Relaxed surfaces of YBi2Se4 (R-3m)

Miller indices refer to the conventional cell with roughly a = 4.2 Å, c = 38.7 Å. A slab's termination, or an adsorbate's site, needn't be the most stable one. Unless it was free, the lattice is the bulk crystal's, which may come from another functional.

A (0001) slab (2 Bi, 4 Se and 1 Y atoms), relaxed in r2SCAN+D4 with the first 3 atoms held:
7
Lattice="4.2336 0 0 -2.1168 3.6664 0 0 0 25.7148" pbc="T T F"
Se 2.117 1.222 11.298
Y 0 0 12.857
Se 0 2.444 14.416
Se 0 0 7.65
Bi 0 2.444 9.024
Bi 2.117 1.222 16.691
Se 0 0 18.065

A (0 1 -1 11) slab (8 Bi, 16 Se and 4 Y atoms), relaxed in r2SCAN+D4 with the first 12 atoms held:
28
Lattice="4.2336 0 0 2.1168 18.8888 0 0 0 26.9628" pbc="T T F"
Bi 4.234 12.01 11.484
Se 4.234 8.676 11.586
Y 4.234 5.842 12.194
Se 4.234 3.007 12.801
Bi 2.117 18.562 12.903
Se 2.117 12.109 13.324
Se 2.117 15.853 13.639
Bi 2.117 9.401 14.06
Se 2.117 6.067 14.162
Y 2.117 3.232 14.769
Se 2.117 0.397 15.377
Bi 4.234 15.952 15.478
Se 4.234 9.561 8.063
Se 4.234 1.927 8.549
Bi 2.117 11.918 8.725
Se 4.234 13.8 9.445
Y 2.117 8.477 9.624
Bi 2.117 2.359 10.201
Se 2.117 5.706 10.254
Se 4.234 18.424 11.077
Se 4.234 9.538 15.886
Se 4.234 3.368 16.709
Bi 4.234 6.715 16.762
Y 4.234 0.597 17.339
Se 4.234 14.162 17.518
Bi 2.117 16.044 18.238
Se 2.117 7.147 18.414
Se 4.234 18.401 18.9
